Relaxed structures: Ru3Tl on amorphous ZrO2

The learned potential PET-MAD made the oxide and the electrode by melting and quenching. DFT then relaxed the atoms toward forces of 0.1 eV/Å.

A periodic stack of oxide and electrode (O84Ru53Tl17Zr42), relaxed in r2SCAN:
196
Lattice="10.5 0 0 0 10.5 0 0 0 26.9763" pbc="T T T"
Zr 1.858 2.299 0.074
O 0.374 9.089 0.111
Zr 1.886 7.897 0.18
Zr 9.533 0.149 0.252
O 3.189 3.842 0.625
Zr 9.693 5.348 0.644
Zr 7.312 2.68 0.662
O 5.669 9.426 0.887
O 3.253 0.992 0.981
O 0.858 6.362 1.111
O 3.555 6.352 1.056
O 6.284 6.881 1.238
O 0.665 3.729 1.278
O 0.617 1.131 1.485
O 8.399 9.19 1.646
O 5.758 4.215 1.73
O 2.867 8.849 1.722
O 8.521 4.029 1.783
O 8.492 1.243 1.866
O 5.981 1.628 1.86
Zr 2.211 5.032 2.038
Zr 4.657 7.825 2.082
O 8.936 6.529 2.204
Zr 6.897 10.368 2.508
Zr 2.271 0.248 2.559
Zr 7.15 5.631 2.727
Zr 10.022 2.439 2.856
Zr 5.218 2.924 3.319
O 3.316 4.017 3.449
Zr 9.213 8.222 3.374
O 5.233 6.416 3.567
O 2.452 6.468 3.627
O 5.453 9.067 3.556
O 3.727 1.484 3.67
O 0.446 9.394 3.669
O 0.123 4.191 3.791
O 1.238 1.631 3.877
O 6.899 4.036 4.087
O 8.007 9.644 4.16
O 2.942 9.71 4.19
O 6.17 1.137 4.276
O 7.658 7.013 4.278
O 9.167 1.603 4.527
O 10.492 7.038 4.888
Zr 1.832 8.167 4.885
Zr 3.834 5.573 5.008
Zr 4.536 0.08 5.084
Zr 6.033 7.759 5.224
Zr 2.616 2.671 5.269
O 4.688 3.637 5.389
Zr 0.275 0.464 5.542
Zr 0.04 5.126 5.464
O 3.786 7.614 5.583
Zr 7.654 0.701 5.755
O 2.088 4.713 5.875
Zr 6.847 4.174 6.137
O 5.733 5.98 6.136
O 6.084 9.646 6.142
O 3.605 1.251 6.324
O 8.777 4.752 6.261
O 1.293 9.384 6.338
O 1.048 2.075 6.389
O 7.043 2.308 6.719
O 9.22 10.458 6.671
Tl 8.935 8.114 7.979
Tl 2.384 0.389 8.583
Tl 5.553 4.722 9.261
Tl 0.731 3.018 9.662
Tl 9.09 0.444 9.89
Tl 6.584 7.966 10.196
Tl 0.582 8.343 10.213
Tl 6.41 1.951 10.601
Tl 2.555 5.459 10.608
Tl 9.22 5.758 10.675
Tl 3.598 8.825 10.969
Ru 9.053 2.892 11.581
Ru 6.871 4.806 11.838
Ru 4.904 6.359 12.041
Ru 8.842 8.84 12.049
Ru 4.605 3.574 12.082
Tl 2.972 1.262 12.223
Ru 0.222 0.668 12.316
Ru 1.056 3.214 12.58
Ru 8.188 0.62 12.674
Ru 0.631 5.774 12.767
Ru 7.284 7.003 12.827
Ru 0.906 8.696 12.993
Tl 5.741 10.055 13.107
Ru 2.848 7.217 13.23
Ru 7.136 2.896 13.405
Ru 2.897 4.741 13.493
Ru 8.839 4.907 13.515
Ru 9.598 2.398 13.932
Ru 9.519 7.432 14.025
Ru 4.936 2.067 14.221
Ru 5.369 4.781 14.204
Ru 5.34 7.671 14.306
Ru 9.825 10.221 14.514
Ru 1.516 1.567 14.738
Tl 2.967 9.425 14.899
Ru 0.844 4.092 15.001
Ru 7.423 0.972 15.157
Ru 1.168 6.785 15.15
Ru 7.656 8.863 15.224
Ru 7.26 6.203 15.303
Ru 3.381 3.607 15.64
Ru 3.608 6.298 15.628
Ru 8.215 3.65 15.812
Ru 9.62 5.803 16.148
Ru 9.924 8.358 16.317
Ru 9.751 1.46 16.416
Ru 5.69 10.043 16.36
Ru 3.701 1.097 16.452
Ru 5.812 2.542 16.549
Ru 5.462 4.984 16.774
Ru 5.45 7.568 16.841
Ru 1.245 10.32 17.025
Ru 1.547 2.353 17.158
Ru 1.64 5.262 17.192
Ru 1.779 7.787 17.361
Ru 8.053 10.255 17.363
Ru 7.857 7.673 17.576
Ru 10.09 3.778 17.659
Ru 7.889 2.213 17.941
Ru 3.65 9.174 17.872
Ru 3.719 6.469 18.298
Ru 5.547 1.005 18.44
Tl 7.615 5.044 18.421
Ru 10.232 6.48 18.509
Tl 3.839 3.488 18.585
Ru 10.407 1.294 18.829
Ru 6.069 8.99 18.774
Ru 2.857 0.838 18.872
Tl 10.045 9.149 19.14
Zr 10.209 4.031 20.329
O 3.243 6.829 20.268
O 6.409 1.224 20.404
O 10.37 6.037 20.598
O 1.705 3.761 20.785
O 5.367 9.096 20.81
O 3.316 0.206 20.941
O 10.239 1.854 20.899
O 4.843 4.652 21.02
O 8.334 3.614 21.093
Zr 1.835 1.702 21.204
O 1.258 8.935 21.186
O 7.274 6.442 21.329
Zr 3.23 8.602 21.302
Zr 8.176 1.615 21.419
Zr 3.002 5.186 21.451
Zr 6.623 4.625 21.743
Zr 5.146 0.847 21.937
Zr 10.476 7.589 21.909
O 3.648 2.419 22.048
O 8.711 8.659 22.046
Zr 6.594 8.095 22.117
O 6.528 2.528 22.512
O 1.788 6.661 22.574
O 4.688 7.402 22.722
O 6.832 10.235 22.735
O 0.242 3.844 23.11
O 9.048 1.125 23.342
O 1.55 1.33 23.285
O 3.1 9.324 23.321
O 2.94 4.656 23.425
O 9.817 6.383 23.55
O 6.473 5.017 23.684
O 0.066 9.128 23.889
Zr 8.579 9.661 23.854
O 4.898 1.368 24.048
Zr 3.179 2.695 24.013
Zr 1.103 5.369 24.166
O 7.404 7.756 24.234
O 8.325 3.565 24.287
Zr 10.056 2.583 24.531
Zr 1.622 10.195 24.51
Zr 6.357 2.953 24.566
Zr 8.264 5.698 24.638
Zr 3.965 7.793 24.566
O 5.409 9.212 25.243
O 1.529 3.37 25.301
O 4.553 3.732 25.266
O 2.284 6.756 25.408
O 2.958 1.263 25.552
O 10.046 4.903 25.672
O 0.421 0.928 25.768
O 5.242 6.718 25.832
O 2.952 9.213 25.903
O 8.21 9.712 25.922
Zr 4.654 0.302 26.217
O 6.233 1.587 26.215
O 6.834 4.246 26.335
Zr 6.857 8.108 26.423
O 8.915 2.105 26.489
O 8.319 6.613 26.48
Zr 4.891 4.962 26.871

A periodic stack of oxide and electrode (O84Ru53Tl17Zr42), relaxed in r2SCAN:
196
Lattice="10.5 0 0 0 10.5 0 0 0 27.2805" pbc="T T T"
Zr 6.705 8.292 0.179
Zr 7.991 1.643 0.472
Zr 4.109 10.339 0.478
Zr 3.732 3.23 0.661
O 0.213 5.152 0.651
O 7.196 10.287 0.925
O 7.365 3.61 1.038
O 5.941 6.495 1.195
Zr 9.838 6.766 1.218
O 1.865 2.518 1.259
O 9.756 2.596 1.41
O 4.965 8.776 1.408
O 2.285 10.121 1.401
O 4.699 1.447 1.816
O 2.418 7.351 1.825
O 8.123 8.087 1.799
O 4.114 4.644 2.041
O 10.36 10.465 1.956
Zr 4.287 7.048 2.387
O 8.745 5.52 2.583
Zr 8.451 9.852 2.62
O 7.794 1.488 2.659
Zr 0.859 1.773 2.804
Zr 8.293 3.53 2.931
Zr 1.649 8.783 3.035
O 10.367 7.602 3.13
Zr 5.779 1.168 3.632
O 3.629 8.593 3.73
O 6.721 9.898 3.819
O 10.119 2.979 3.919
O 6.223 3.256 3.876
O 1.429 0.223 4.04
O 2.565 2.796 3.978
Zr 4.063 4.274 4.035
O 5.282 6.152 4.123
O 2.718 5.743 4.243
Zr 9.029 6.505 4.334
O 9.265 9.915 4.559
O 4.216 0.677 4.882
O 8.291 4.457 4.886
O 1.504 8.419 5.245
O 7.705 7.61 5.343
O 10.426 5.812 5.538
O 6.871 1.311 5.641
Zr 3.618 9.267 5.642
O 4.501 3.295 5.827
Zr 7.53 9.88 5.801
Zr 2.828 2.003 5.867
Zr 10.239 3.639 5.891
Zr 5.775 6.895 5.907
Zr 0.417 10.243 5.873
Zr 6.809 3.431 6.024
Zr 1.944 6.192 5.969
O 0.664 1.794 6.063
O 5.614 9.01 6.187
O 1.728 4.195 6.389
O 3.743 7.2 6.376
O 2.405 0.042 6.651
O 6.32 5.231 6.756
O 9.2 10.156 7.041
O 8.669 3.128 7.059
Tl 0.44 7.797 8.378
Tl 5.28 0.912 8.531
Ru 8.787 0.025 9.003
Tl 7.167 8.237 9.029
Tl 2.408 2.387 9.144
Ru 8.813 2.734 9.16
Tl 3.375 8.376 9.436
Tl 6.03 3.983 9.506
Tl 9.208 5.513 9.547
Tl 2.528 5.509 9.883
Ru 7.158 1.474 10.61
Ru 0.469 3.632 10.704
Ru 10.295 9.082 10.666
Ru 10.001 1.173 10.823
Ru 5.69 7.047 11.067
Tl 5.191 9.855 11.324
Ru 8.394 7.352 11.546
Ru 8.109 9.895 11.463
Ru 8.64 3.185 11.685
Ru 4.483 4.752 11.773
Tl 1.769 0.007 11.912
Ru 7.204 5.184 11.87
Ru 1.021 7.383 11.934
Ru 5.263 2.291 12.021
Ru 2.695 2.701 12.088
Ru 3.49 7.239 12.308
Ru 9.874 5.359 12.44
Ru 1.923 5.05 12.667
Ru 0.287 2.933 13.112
Ru 6.87 8.567 13.232
Ru 6.876 0.765 13.304
Ru 9.4 0.823 13.385
Ru 9.636 8.694 13.403
Ru 4.001 0.492 13.534
Ru 5.541 6.273 13.673
Ru 8.174 6.543 13.948
Tl 6.682 3.657 14.045
Ru 3.827 3.987 14.126
Ru 2.017 8.656 14.076
Ru 4.52 8.523 14.311
Ru 2.054 1.731 14.441
Ru 0.502 6.507 14.464
Ru 3.08 6.393 14.774
Ru 9.355 4.386 14.88
Ru 1.416 4.163 15.177
Ru 8.163 9.933 15.163
Ru 0.313 10.045 15.331
Ru 5.712 10.442 15.451
Ru 7.868 1.841 15.568
Ru 10.319 2.042 15.605
Ru 4.404 2.065 15.653
Ru 6.612 7.851 15.736
Ru 3.058 10.291 15.837
Ru 9.33 7.851 15.863
Ru 5.405 5.479 16.06
Ru 1.48 7.845 16.413
Ru 7.852 5.739 16.546
Ru 3.317 4.607 16.809
Ru 10.493 5.544 16.833
Ru 2.124 2.293 16.89
Ru 6.279 3.352 16.869
Ru 9.014 3.458 17.231
Tl 4.219 7.894 17.23
Tl 7.714 0.279 17.971
Tl 1.128 10.369 18.13
Ru 2.051 6.039 18.199
Ru 0.728 3.598 18.277
Tl 4.459 2.013 18.583
Tl 9.592 7.866 18.673
Tl 7.249 4.862 19.101
O 2.27 6.335 20.234
O 0.835 3.284 20.284
O 3.686 9.22 20.805
O 5.142 3.453 20.881
O 9.727 6.405 20.934
O 8.26 2.058 20.964
O 7.67 8.496 20.988
Zr 0.727 5.187 21.051
O 10.001 0.029 21.281
Zr 7.781 10.408 21.303
O 5.936 0.616 21.45
Zr 10.175 2.144 21.503
Zr 3.354 7.432 21.563
Zr 6.862 3.382 21.822
O 3.035 1.89 21.902
Zr 4.104 0.182 22.098
O 4.593 6.01 22.222
Zr 8.326 7.048 22.239
Zr 3.696 3.765 22.257
O 9.88 3.942 22.385
O 2.031 5.026 22.649
O 7.384 5.197 22.583
O 1.841 8.082 22.739
Zr 0.444 9.743 22.913
O 9.592 8.326 23.191
O 10.412 1.359 23.427
O 5.389 3.783 23.399
O 4.43 8.863 23.394
O 7.788 10.411 23.411
O 6.709 7.67 23.476
O 2.34 10.376 23.582
O 7.697 2.557 23.677
O 4.897 0.92 24.062
Zr 5.77 6 24.056
O 9.04 6.21 24.217
O 3.11 3.267 24.295
Zr 8.936 4.21 24.279
Zr 6.203 9.479 24.444
O 3.723 6.493 24.69
Zr 2.787 8.344 24.656
Zr 8.945 0.943 24.872
Zr 2.733 1.375 24.91
Zr 2.114 5.16 24.881
O 0.005 9.745 24.985
Zr 5.769 2.609 25.07
O 0.322 4.343 25.124
O 1.227 7.075 25.141
O 7.041 4.554 25.181
Zr 9.586 7.791 25.332
O 7.852 8.912 25.683
O 7.015 1.284 25.907
O 6.003 6.818 25.941
O 9.108 2.826 25.978
O 1.196 1.543 26.139
O 5.291 9.451 26.234
O 2.632 9.761 26.165
O 4.068 1.605 26.486
O 5.191 3.881 26.642
O 2.442 4.213 26.678
O 9.38 0.49 26.845
O 8.436 6.555 26.969
Zr 0.432 3.396 27.073
Zr 6.75 5.224 27.148
Zr 0.724 10.182 27.179
O 0 8.289 27.252

A periodic stack of oxide and electrode (O84Ru53Tl17Zr42), relaxed in r2SCAN:
196
Lattice="10.5 0 0 0 10.5 0 0 0 27.366" pbc="T T T"
Zr 3.407 8.511 0.001
Zr 1.827 5.514 0.144
Zr 6.184 6.189 0.05
Zr 7.574 2.53 0.153
O 0.354 0.951 0.358
Zr 1.901 2.299 0.574
O 5.716 1.684 0.715
O 4.203 6.528 0.656
O 8.15 0.691 0.832
O 6.281 4.308 1.025
O 7.877 6.684 1.287
O 1.864 7.278 1.332
O 6.435 9.07 1.309
O 2.561 4.169 1.622
Zr 4.654 3.341 1.744
O 3.263 1.278 1.788
O 9.184 9.083 1.757
O 8.69 2.851 1.929
Zr 8.68 4.88 1.987
O 0.131 5.222 1.988
Zr 5.139 0.083 2.108
O 3.858 8.899 2.052
Zr 9.645 0.938 2.2
O 0.859 2.26 2.494
Zr 0.478 8.227 2.59
O 0.831 10.177 2.694
O 5.792 6.93 2.809
Zr 3.692 7.032 2.86
Zr 7.491 8.146 2.88
O 5.37 2.039 3.123
Zr 1.289 4.155 3.485
O 4.799 4.579 3.512
O 6.744 10.034 3.542
Zr 2.179 0.928 3.634
O 7.711 4.89 3.84
O 9.502 7.547 3.819
O 2.017 8.25 3.94
O 2.256 5.782 4.005
O 3.985 0.086 4.144
O 9.22 0.819 4.122
O 2.794 2.841 4.187
O 10.206 3.906 4.669
Zr 6.031 5.955 4.678
Zr 4.88 2.95 4.874
O 4.3 7.033 4.884
O 7.211 7.618 4.912
Zr 7.543 0.334 5.189
O 6.919 2.254 5.217
Zr 8.442 3.729 5.529
O 1.64 0.539 5.585
Zr 2.331 7.255 5.656
Zr 9.072 7.44 5.875
O 5.781 4.446 6.049
Zr 3.973 10.37 6.137
O 9.044 9.562 6.185
O 0.451 7.02 6.267
O 5.927 10.167 6.335
O 4.061 1.903 6.446
O 8.386 5.558 6.44
O 9.182 1.975 6.584
Zr 10.483 0.482 6.67
O 2.928 8.79 6.717
Ru 5.829 4.202 8.16
Tl 6.555 0.977 8.407
Ru 4.155 2.387 8.418
Tl 3.859 6.28 8.415
Ru 8.354 4.874 8.536
Ru 8.806 2.429 8.602
Tl 0.507 5.765 8.797
Tl 7.662 7.874 8.791
Ru 0.631 1.25 9.293
Tl 10.463 9.055 9.251
Tl 3.041 10.274 9.476
Ru 6.373 5.862 10.141
Ru 4.991 8.289 10.144
Ru 2.348 2.756 10.306
Ru 4.499 4.112 10.33
Ru 7.077 3.397 10.421
Ru 10.346 3.436 10.425
Ru 7.057 10.003 10.606
Ru 4.997 1.626 10.657
Ru 2.22 5.173 10.956
Ru 8.832 5.475 10.957
Ru 9.268 1.228 11.095
Ru 0.436 7.23 11.392
Ru 4.397 6.359 11.609
Ru 2.858 8.423 11.607
Ru 0.957 10.344 11.688
Ru 9.014 9.045 11.762
Ru 6.812 7.802 11.875
Ru 5.053 9.926 12.084
Ru 6.89 1.419 12.281
Ru 3.044 1.473 12.259
Ru 8.67 3.337 12.471
Ru 0.603 2.325 12.736
Ru 5.098 3.254 12.67
Ru 0.209 4.969 12.673
Ru 6.872 5.187 12.651
Ru 9.091 6.884 13.159
Ru 2.598 3.946 13.323
Ru 2.269 6.519 13.251
Ru 9.632 0.158 13.54
Ru 0.497 8.52 13.635
Ru 4.458 8.095 13.695
Ru 2.663 9.886 13.7
Ru 4.63 5.567 13.997
Ru 4.777 1.106 14.199
Ru 6.772 7.088 14.447
Tl 6.903 9.932 14.364
Ru 6.867 3.005 14.465
Ru 2.305 1.695 14.639
Ru 9.187 2.174 14.72
Ru 8.582 4.944 14.653
Ru 0.546 3.824 14.931
Ru 0.3 6.359 15.048
Ru 4.332 3.329 15.157
Ru 9.03 8.479 15.175
Ru 2.33 7.959 15.454
Ru 0.866 10.239 15.53
Ru 2.633 5.358 15.568
Ru 6.274 5.009 15.905
Ru 4.642 7.085 16.148
Tl 4.117 9.936 16.322
Tl 8.888 0.322 16.888
Tl 6.022 1.87 17.158
Tl 7.321 7.387 17.181
Tl 1.242 2.028 17.284
Tl 8.542 3.905 17.294
Tl 0.227 8.128 17.401
Tl 0.863 5.097 17.794
Tl 4.262 4.622 17.856
Tl 3.204 7.743 18.71
O 7.571 0.02 20.369
O 7.346 3.109 20.414
O 5.163 6.563 20.556
O 2.767 4.841 20.734
Zr 6.366 1.458 20.971
O 1.049 7.096 21.144
O 4.591 2.591 21.217
Zr 4.627 4.704 21.197
O 0.05 3.209 21.444
O 7.479 8.05 21.382
O 0.097 10.162 21.456
O 4.971 10.351 21.519
Zr 1.012 5.128 21.607
Zr 5.323 8.264 21.56
O 9.329 5.465 21.727
Zr 8.522 3.558 21.916
Zr 8.636 9.763 21.856
Zr 1.331 8.655 22.274
O 8.811 1.476 22.379
O 6.809 4.93 22.45
O 3.436 7.963 22.412
Zr 0.567 1.497 22.612
O 2.246 0.086 22.674
Zr 8.021 6.625 22.712
Zr 3.928 1.248 22.84
O 2.326 2.576 22.874
O 6.356 1.989 22.991
O 9.645 8.123 23.035
O 4.349 5.065 23.214
O 5.935 7.588 23.4
O 1.72 5.304 23.452
O 7.419 9.935 23.501
O 8.172 3.521 24.05
Zr 3.389 6.721 24.081
O 10.205 0.457 24.203
Zr 5.978 3.964 24.202
O 1.55 7.856 24.163
O 0.335 3.118 24.26
Zr 7.961 1.326 24.4
O 4.653 0.151 24.481
O 4.201 2.761 24.482
O 8.916 6.044 24.529
Zr 2.263 3.621 24.709
Zr 5.935 9.073 24.855
Zr 10.255 7.512 25.032
Zr 9.592 4.205 25.542
O 4.2 7.946 25.511
O 6.435 2.479 25.665
O 6.007 5.282 25.662
O 2.844 5.458 25.741
O 7.047 0.01 25.91
O 2.29 1.418 25.917
Zr 0.671 0.149 25.966
O 8.998 2.145 26.048
O 9.597 9.064 26.101
Zr 4.654 1.457 26.191
O 6.859 7.883 26.294
O 0.211 6.1 26.379
O 1.709 9.065 26.565
O 1.025 3.735 26.687
O 3.757 3.042 27.158
O 8.509 4.444 27.223
O 4.445 10.175 27.226
Zr 7.967 9.338 27.355

A periodic stack of oxide and electrode (O84Ru53Tl17Zr42), relaxed in r2SCAN:
196
Lattice="10.5 0 0 0 10.5 0 0 0 27.5873" pbc="T T T"
O 2.682 0.469 0.23
Zr 3.884 7.474 0.339
Zr 7.02 5.691 0.41
Zr 8.937 9.177 0.372
O 5.01 9.266 0.351
Zr 10.038 4.212 0.501
O 8.637 2.424 0.621
O 1.267 2.875 0.707
O 2.137 8.322 0.925
Zr 6.513 2.317 1.031
O 0.898 5.459 1.045
O 0.149 0.114 1.147
O 7.45 7.953 1.128
O 5.323 6.354 1.305
O 10.012 7.968 1.515
O 3.294 4.14 1.617
O 7.949 10.451 1.682
O 6.309 4.165 1.819
O 8.567 5.425 1.81
O 5.325 1.047 2.027
Zr 2.152 10.018 2.084
Zr 6.106 9.535 2.229
Zr 1.242 6.932 2.353
Zr 9.494 1.367 2.451
O 10.052 3.372 2.605
O 3.423 6.983 2.65
Zr 1.759 3.336 2.849
Zr 4.49 5.119 2.911
Zr 8.534 7.382 2.971
O 1.376 1.235 3.115
O 7.605 2.191 3.085
O 4.034 9.681 3.104
Zr 7.892 4.229 3.461
O 6.538 8.046 3.526
O 1.833 5.197 3.585
O 1.582 8.814 3.557
O 3.758 3.043 3.765
O 10.382 6.851 3.796
O 6.414 0.051 4.204
Zr 4.57 1.209 4.156
O 6 4.566 4.203
O 8.88 8.845 4.326
O 9.575 1.095 4.44
O 8.114 5.979 4.454
Zr 3.548 7.976 4.57
O 3.973 5.784 4.92
O 1.272 3.125 5.077
O 3.038 0.586 5.237
Zr 1.102 1.047 5.233
Zr 7.656 1.478 5.231
O 8.3 3.558 5.409
Zr 10.422 8.024 5.529
Zr 7.041 8.803 5.518
O 5.68 2.232 5.596
Zr 1.86 5.134 5.62
O 1.998 7.318 5.689
O 5.033 8.48 5.755
Zr 5.116 4.231 6.011
O 0.497 9.839 6.121
O 0.031 5.805 6.289
Zr 8.5 5.444 6.502
O 8.49 7.551 6.511
O 7.634 10.438 6.46
O 3.245 4.263 6.888
O 6.472 5.236 7.034
Tl 8.114 2.289 8.295
Tl 2.079 9.077 8.563
Tl 0.673 4.219 8.667
Tl 5.328 10.054 8.67
Ru 3.51 3.685 8.823
Tl 0.642 1.327 9.145
Ru 6.053 4.715 9.142
Tl 4.127 6.784 9.287
Tl 9.514 7.247 9.281
Ru 8.618 4.709 9.421
Ru 5.434 2.346 9.515
Ru 3.339 1.062 10.175
Tl 8.212 0.279 10.523
Ru 2.58 4.821 10.707
Ru 1.703 7.51 10.977
Ru 7.065 3.278 11.097
Tl 6.555 8.161 11.076
Ru 0.02 5.213 11.194
Ru 1.499 10.031 11.297
Ru 3.899 9.089 11.375
Ru 9.465 2.929 11.477
Ru 5.302 5.249 11.534
Ru 9.793 8.629 11.579
Ru 1.64 2.419 11.748
Ru 4.155 2.964 11.715
Ru 7.835 5.812 11.682
Ru 5.725 0.881 11.758
Ru 10.177 0.56 12.501
Ru 3.402 6.541 12.581
Ru 3.365 0.724 12.719
Ru 0.383 6.831 13.035
Ru 1.7 4.646 13.096
Ru 7.853 1.937 13.251
Ru 7.684 9.883 13.298
Ru 2.248 8.706 13.399
Ru 6.841 4.277 13.48
Ru 9.427 4.861 13.548
Ru 5.268 9.465 13.483
Ru 5.851 6.809 13.642
Ru 8.432 7.377 13.629
Ru 0.051 2.623 13.847
Ru 5.234 2.209 13.967
Ru 4.308 4.656 14.087
Ru 10.297 9.028 14.159
Ru 2.545 2.697 14.41
Ru 1.39 0.43 14.543
Ru 2.171 6.419 14.936
Ru 9.239 0.692 14.966
Ru 4.079 8.113 15.229
Ru 3.714 0.113 15.252
Ru 6.728 0.64 15.339
Ru 8.51 3.28 15.346
Ru 7.655 5.841 15.435
Ru 6.775 8.465 15.356
Ru 10.155 6.796 15.5
Ru 0.774 4.284 15.61
Ru 5.991 3.791 15.824
Ru 1.636 8.745 15.921
Ru 5.122 6.112 16.127
Ru 3.284 4.282 16.34
Ru 8.947 8.91 16.254
Ru 4.719 1.831 16.588
Tl 1.875 1.967 17.167
Tl 5.159 9.671 17.669
Tl 7.561 1.885 17.828
Tl 9.576 4.705 17.836
Tl 2.621 6.81 17.825
Tl 10.482 10.37 17.909
Tl 7.18 7.074 18.067
Tl 4.918 4.055 18.636
O 0.555 10.26 20.507
O 2.834 8.019 20.648
O 1.434 4.358 20.822
O 8.139 5.259 21.005
O 4.511 5.824 21.43
O 0.038 6.947 21.449
O 4.921 9.956 21.406
Zr 10.102 4.986 21.454
Zr 1.139 8.588 21.483
O 8.227 0.564 21.564
Zr 3.228 4.206 21.573
O 6.354 7.767 21.616
O 3.769 2.32 21.813
O 9.343 2.881 21.751
Zr 10.274 0.952 21.91
Zr 6.573 5.779 21.996
Zr 4.219 7.939 22.036
Zr 6.823 9.745 22.163
O 2.743 9.699 22.729
Zr 4.153 0.708 22.842
Zr 7.652 2.403 22.769
O 6.213 3.945 22.847
O 1.114 1.964 23.046
O 0.127 9.714 22.984
O 6.153 1.026 23.131
O 2.644 7.344 23.421
O 2.634 4.472 23.473
O 10.2 4.816 23.506
O 8.025 8.912 23.59
O 5.385 8.966 23.747
O 5.202 6.327 23.939
O 7.742 6.156 23.99
O 8.864 1.12 24.133
Zr 1.086 3.401 24.371
O 7.8 3.322 24.586
Zr 2.328 9.102 24.645
Zr 6.689 7.791 24.737
Zr 9.555 9.685 24.753
Zr 3.256 5.982 24.902
O 3.798 0.257 24.994
Zr 6.265 4.668 24.98
O 0.338 7.949 24.956
Zr 9.938 6.17 25.058
O 4.376 4.241 25.433
O 1.035 10.421 25.442
O 1.237 5.29 25.526
O 2.202 2.502 25.852
O 3.45 7.981 25.881
Zr 8.267 2.037 26.05
O 10.19 2.902 26.143
O 8.363 8.425 26.064
O 6.244 6.455 26.284
O 9.354 0.294 26.575
O 6.588 1.044 26.812
O 9.079 5.544 26.769
Zr 4.508 0.509 26.852
O 6.902 3.883 26.889
Zr 0.867 1.205 26.982
O 3.311 5.778 27.03
Zr 3.135 3.743 27.221
O 4.607 2.441 27.518
